Relaxed surfaces of YSeTe (Immm)

Miller indices refer to the conventional cell with roughly a = 4.2 Å, b = 5.8 Å, c = 13.6 Å. A slab's termination, or an adsorbate's site, needn't be the most stable one. Unless it was free, the lattice is the bulk crystal's, which may come from another functional.

A (011) slab (6 Se, 6 Te and 6 Y atoms), relaxed in r2SCAN+rVV10:
18
Lattice="4.1504 0 0 2.0752 7.5034 0 0 0 29.0073" pbc="T T F"
Se 2.075 5.805 7.614
Te 2.075 1.736 7.731
Y 4.15 4.292 8.582
Y 4.15 0.133 9.852
Te 2.075 2.547 10.395
Se 4.15 5.999 10.782
Se 4.15 0.613 12.934
Te 2.075 3.967 13.189
Y 4.15 6.438 13.749
Y 4.15 2.396 15.258
Te 2.075 4.867 15.819
Se 2.075 0.718 16.073
Se 4.15 2.835 18.225
Te 2.075 6.287 18.612
Y 2.075 1.197 19.155
Y 4.15 4.542 20.426
Te 2.075 7.098 21.276
Se 2.075 3.029 21.393

A (013) slab (8 Se, 8 Te and 8 Y atoms), relaxed in r2SCAN+rVV10:
24
Lattice="4.1504 0 0 2.0752 11.0719 0 0 0 28.7564" pbc="T T F"
Se 4.15 5.216 7.664
Te 2.075 9.853 7.77
Y 2.075 4.127 9.142
Y 4.15 7.739 9.052
Te 4.15 1.129 9.418
Se 2.075 6.549 10.49
Se 4.15 9.45 11.337
Te 4.15 3.376 11.534
Y 2.075 1.041 12.404
Y 2.075 8.287 12.842
Te 4.15 5.739 13.473
Se 2.075 11.009 13.924
Se 2.075 2.768 14.833
Te 4.15 8.038 15.284
Y 2.075 5.49 15.914
Y 4.15 1.664 16.352
Te 4.15 10.401 17.223
Se 4.15 4.327 17.42
Se 2.075 7.228 18.267
Te 2.075 1.576 19.339
Y 2.075 9.65 19.615
Y 4.15 6.038 19.705
Te 2.075 3.924 20.987
Se 4.15 8.561 21.093

A (010) slab (10 Se, 10 Te and 10 Y atoms), relaxed in r2SCAN+rVV10 with the first 16 atoms held:
30
Lattice="4.1504 0 0 0 13.8587 0 0 0 29.7209" pbc="T T F"
Y 0 2.145 11.982
Se 2.075 4.007 11.982
Se 2.075 9.852 11.982
Y 0 11.714 11.982
Te 2.075 0 13.435
Te 0 6.929 13.407
Se 0 2.922 14.86
Y 2.075 4.784 14.86
Y 2.075 9.074 14.86
Se 0 10.936 14.86
Te 2.075 0 16.285
Te 0 6.929 16.314
Y 0 2.145 17.739
Se 2.075 4.007 17.739
Se 2.075 9.852 17.739
Y 0 11.714 17.739
Te 0 6.929 7.571
Se 0 2.934 9.07
Se 0 10.925 9.07
Y 2.075 4.706 9.286
Y 2.075 9.153 9.286
Te 0 6.929 10.403
Te 2.075 0 10.626
Te 2.075 0 19.095
Te 0 6.929 19.318
Y 2.075 4.706 20.435
Y 2.075 9.153 20.435
Se 0 2.934 20.65
Se 0 10.925 20.65
Te 0 6.929 22.15
